Relaxed surfaces of Ca5V3O13 (P63/m)

Miller indices refer to the conventional cell with roughly a = 9.8 Å, c = 7.0 Å. A slab's termination, or an adsorbate's site, needn't be the most stable one. Unless it was free, the lattice is the bulk crystal's, which may come from another functional.

A (10-11) slab (20 Ca, 52 O and 12 V atoms), relaxed in r2SCAN+U with the first 46 atoms held:
84
Lattice="9.8696 0 0 4.9348 10.9755 0 0 0 26.8807" pbc="T T F"
O 6.956 5.143 9.329
Ca 1.313 1.642 9.456
Ca 8.556 6.996 9.564
O 2.913 3.495 9.691
O 4.569 6.309 10.118
V 7.729 0.755 10.171
O 3.297 0.613 10.285
Ca 4.935 8.709 10.419
O 7.759 2.413 10.563
O 11.98 7.913 10.553
O 6.207 0.119 10.683
V 6.037 5.6 10.688
O 9.067 8.973 10.665
Ca 12.302 5.486 10.781
O 9.87 5.399 10.851
O 13.965 10.883 10.853
Ca 4.935 2.112 11.312
O 6.956 6.831 11.425
V 8.178 10.244 11.369
O 10.672 2.296 11.623
O 5.745 4.299 11.737
O 6.585 9.79 11.734
Ca 8.75 3.715 12.208
Ca 10.989 9.243 12.175
O 3.285 3.167 12.648
O 4.124 8.658 12.646
O 9.067 10.661 12.76
V 1.692 2.713 13.014
O 2.913 6.126 12.958
Ca 4.935 10.845 13.07
O 5.774 2.074 13.529
O 9.87 7.558 13.532
Ca 7.437 7.471 13.602
O 8.597 1.863 13.699
O 10.672 3.984 13.718
V 3.832 7.357 13.694
O 7.759 5.044 13.83
O 11.98 10.545 13.819
Ca 4.935 4.248 13.964
O 1.638 1.369 14.097
V 7.075 1.226 14.212
O 5.301 6.648 14.265
O 6.956 9.462 14.691
Ca 11.183 5.961 14.818
Ca 3.622 0.34 14.926
O 12.783 7.814 15.053
O 5.702 9.237 6.3
Ca 14.054 10.668 7.211
O 4.655 4.308 7.419
O 8.264 9.788 7.356
O 2.853 2.01 7.509
V 6.708 9.298 7.654
Ca 4.666 6.516 7.82
O 9.28 2.051 7.886
V 3.851 3.062 8.308
Ca 7.149 3.091 8.337
O 10.503 8.497 8.289
O 13.441 8.655 8.289
O 12.176 6.253 8.439
O 7.499 0.634 8.46
O 6.603 7.777 8.535
O 5.876 10.442 8.678
Ca 9.809 10.728 8.684
V 11.967 7.881 8.838
O 5.215 2.134 8.935
O 14.525 10.823 15.448
V 7.772 5.077 15.545
Ca 9.93 2.229 15.699
O 3.993 2.516 15.705
O 3.266 5.18 15.848
O 7.305 1.348 15.922
O 7.563 6.705 15.944
Ca 12.59 9.867 16.045
O 6.298 4.302 16.094
O 9.236 4.46 16.094
V 6.019 9.896 16.075
O 10.459 10.906 16.497
Ca 5.203 6.441 16.562
V 3.162 3.659 16.728
O 7.017 10.947 16.873
O 1.605 3.169 17.027
O 5.215 8.65 16.963
Ca 5.685 2.289 17.171
O 4.168 3.72 18.083

A (10-11) slab with H added as an adsorbate (20 Ca, 1 H, 52 O and 12 V atoms, net moment 1 μB), relaxed in r2SCAN+U with the first 23 atoms held:
85
Lattice="9.8696 0 0 4.9348 10.9755 0 0 0 26.8807" pbc="T T F"
O 5.702 9.237 6.299
Ca 14.054 10.668 7.21
O 4.655 4.308 7.418
O 8.264 9.788 7.355
O 2.853 2.01 7.508
V 6.708 9.298 7.653
Ca 4.666 6.516 7.819
O 9.28 2.051 7.885
V 3.851 3.062 8.307
Ca 7.149 3.091 8.336
O 10.503 8.497 8.288
O 13.441 8.655 8.288
O 12.176 6.253 8.438
O 7.499 0.634 8.459
O 6.603 7.777 8.534
O 5.876 10.442 8.677
Ca 9.809 10.728 8.683
V 11.967 7.881 8.837
O 5.215 2.134 8.934
O 6.956 5.143 9.328
Ca 1.313 1.642 9.455
Ca 8.556 6.996 9.563
O 2.913 3.495 9.69
V 7.624 0.735 10.198
O 4.583 6.387 10.177
Ca 4.898 8.798 10.348
O 3.251 0.589 10.416
O 7.608 2.408 10.535
O 11.959 7.904 10.55
Ca 12.287 5.486 10.736
V 6.044 5.625 10.694
O 9.033 8.952 10.721
O 6.173 0.066 10.814
O 9.851 5.405 10.772
O 13.922 10.945 10.841
Ca 4.843 2.156 11.271
O 7.047 6.791 11.414
O 10.622 2.496 11.496
V 8.131 10.195 11.467
O 5.738 4.324 11.729
O 6.537 9.686 11.779
Ca 8.633 3.812 12.131
Ca 10.953 9.134 12.266
O 3.21 3.33 12.58
O 3.932 8.659 12.638
V 1.634 2.782 12.914
O 8.984 10.535 12.9
O 12.412 6.247 12.957
Ca 4.942 10.764 13.143
O 8.57 1.868 13.434
O 5.768 2.06 13.464
Ca 7.271 7.507 13.596
O 10.554 3.95 13.743
V 3.597 7.362 13.677
O 7.612 5.08 13.84
O 1.621 1.384 13.913
O 9.71 7.693 13.863
O 12.033 10.563 13.891
Ca 4.876 4.161 14.019
V 7.119 1.281 14.116
O 5.059 6.556 14.137
H 9.661 8.335 14.582
O 6.535 9.43 14.606
Ca 10.965 5.905 14.851
Ca 3.463 0.361 15.027
O 12.629 7.859 15.094
Ca 9.757 2.419 15.532
O 9.566 0.062 15.579
O 3.941 2.531 15.646
V 7.618 5.188 15.55
O 7.343 1.58 15.805
O 3.095 5.154 15.901
O 7.315 6.814 15.9
O 6.173 4.385 16.125
O 9.13 4.658 16.096
V 5.857 9.913 16.11
Ca 12.576 9.927 16.081
O 5.509 0.003 16.493
Ca 4.954 6.527 16.459
V 3.04 3.6 16.714
O 1.494 3.033 16.947
O 4.9 8.735 16.948
O 7.096 10.71 16.877
Ca 5.655 2.334 17.121
O 4.017 3.599 18.082

A (10-11) slab with H added as an adsorbate (20 Ca, 1 H, 52 O and 12 V atoms, net moment 1 μB), relaxed in r2SCAN+U with the first 23 atoms held:
85
Lattice="9.8696 0 0 4.9348 10.9755 0 0 0 26.8807" pbc="T T F"
O 5.702 9.237 6.299
Ca 14.054 10.668 7.21
O 4.655 4.308 7.418
O 8.264 9.788 7.355
O 2.853 2.01 7.508
V 6.708 9.298 7.653
Ca 4.666 6.516 7.819
O 9.28 2.051 7.885
V 3.851 3.062 8.307
Ca 7.149 3.091 8.336
O 10.503 8.497 8.288
O 13.441 8.655 8.288
O 12.176 6.253 8.438
O 7.499 0.634 8.459
O 6.603 7.777 8.534
O 5.876 10.442 8.677
Ca 9.809 10.728 8.683
V 11.967 7.881 8.837
O 5.215 2.134 8.934
O 6.956 5.143 9.328
Ca 1.313 1.642 9.455
Ca 8.556 6.996 9.563
O 2.913 3.495 9.69
V 7.624 0.737 10.198
O 4.58 6.397 10.166
Ca 4.893 8.795 10.346
O 3.242 0.597 10.446
O 7.612 2.411 10.533
O 11.961 7.903 10.551
Ca 12.291 5.486 10.74
V 6.038 5.633 10.688
O 9.028 8.969 10.684
O 6.17 0.075 10.812
O 9.854 5.418 10.786
O 13.914 10.938 10.846
Ca 4.844 2.168 11.265
O 7.038 6.795 11.417
O 10.628 2.508 11.488
V 8.125 10.183 11.469
O 5.707 4.341 11.723
O 6.531 9.669 11.78
Ca 8.648 3.808 12.129
Ca 10.963 9.15 12.254
O 3.213 3.298 12.589
O 3.904 8.646 12.654
V 1.636 2.758 12.915
O 8.983 10.479 12.914
O 12.449 6.196 12.977
Ca 4.94 10.731 13.16
O 8.604 1.839 13.402
O 5.802 2.107 13.436
Ca 7.242 7.495 13.608
O 9.7 7.515 13.625
V 3.576 7.356 13.706
O 10.568 3.927 13.753
O 7.592 5.049 13.834
O 1.614 1.35 13.906
O 11.983 10.584 13.9
Ca 4.864 4.171 14.014
V 7.136 1.308 14.091
O 5.045 6.575 14.192
O 6.508 9.415 14.615
Ca 10.978 5.868 14.881
Ca 3.428 0.294 15.021
O 12.541 7.862 15.083
Ca 9.76 2.379 15.532
V 7.625 5.154 15.545
O 9.53 0.015 15.618
O 3.941 2.477 15.624
O 7.375 1.615 15.768
O 3.114 5.114 15.912
O 7.344 6.782 15.899
O 6.179 4.363 16.135
O 9.142 4.622 16.08
V 5.829 9.867 16.132
Ca 12.459 9.956 16.063
Ca 4.985 6.461 16.504
V 3.055 3.547 16.705
O 10.321 10.862 16.692
O 1.505 2.992 16.942
O 7.086 10.651 16.898
O 4.922 8.662 16.968
Ca 5.663 2.255 17.081
H 9.702 10.413 17.28
O 4.035 3.525 18.07

A (10-11) slab (20 Ca, 52 O and 12 V atoms), relaxed in r2SCAN+U with the first 23 atoms held:
84
Lattice="9.8696 0 0 4.9348 10.9755 0 0 0 26.8807" pbc="T T F"
O 5.702 9.237 6.299
Ca 14.054 10.668 7.21
O 4.655 4.308 7.418
O 8.264 9.788 7.355
O 2.853 2.01 7.508
V 6.708 9.298 7.653
Ca 4.666 6.516 7.819
O 9.28 2.051 7.885
V 3.851 3.062 8.307
Ca 7.149 3.091 8.336
O 10.503 8.497 8.288
O 13.441 8.655 8.288
O 12.176 6.253 8.438
O 7.499 0.634 8.459
O 6.603 7.777 8.534
O 5.876 10.442 8.677
Ca 9.809 10.728 8.683
V 11.967 7.881 8.837
O 5.215 2.134 8.934
O 6.956 5.143 9.328
Ca 1.313 1.642 9.455
Ca 8.556 6.996 9.563
O 2.913 3.495 9.69
V 7.625 0.738 10.197
O 4.579 6.387 10.168
Ca 4.899 8.793 10.348
O 3.244 0.6 10.447
O 7.614 2.411 10.534
O 11.96 7.904 10.55
Ca 12.287 5.483 10.733
V 6.04 5.628 10.69
O 9.028 8.971 10.686
O 6.17 0.075 10.81
O 9.851 5.416 10.782
O 13.916 10.94 10.844
Ca 4.845 2.166 11.269
O 7.035 6.797 11.412
O 10.623 2.501 11.494
V 8.128 10.187 11.472
O 5.725 4.333 11.728
O 6.533 9.674 11.783
Ca 8.643 3.814 12.134
Ca 10.965 9.152 12.252
O 3.215 3.31 12.584
O 3.922 8.643 12.639
V 1.639 2.767 12.915
O 8.987 10.483 12.915
O 12.448 6.195 12.958
Ca 4.931 10.754 13.149
O 8.576 1.872 13.434
O 5.773 2.07 13.456
Ca 7.242 7.514 13.597
O 9.698 7.521 13.614
V 3.582 7.35 13.683
O 10.566 3.936 13.751
O 7.592 5.068 13.833
O 1.623 1.365 13.907
O 12.037 10.574 13.882
Ca 4.868 4.169 14.019
V 7.121 1.292 14.112
O 5.049 6.572 14.178
O 6.522 9.435 14.608
Ca 10.978 5.882 14.872
Ca 3.461 0.32 15.04
O 12.545 7.853 15.058
Ca 9.762 2.405 15.535
V 7.622 5.182 15.542
O 9.546 0.052 15.584
O 3.938 2.515 15.652
O 7.341 1.59 15.8
O 3.109 5.147 15.907
O 7.335 6.81 15.892
O 6.179 4.388 16.134
O 9.137 4.648 16.079
V 5.834 9.9 16.113
Ca 12.544 9.913 16.064
O 5.514 0.014 16.507
Ca 4.977 6.497 16.493
V 3.045 3.59 16.717
O 1.494 3.036 16.949
O 4.872 8.71 16.932
O 7.069 10.693 16.891
Ca 5.66 2.33 17.125
O 4.021 3.592 18.086
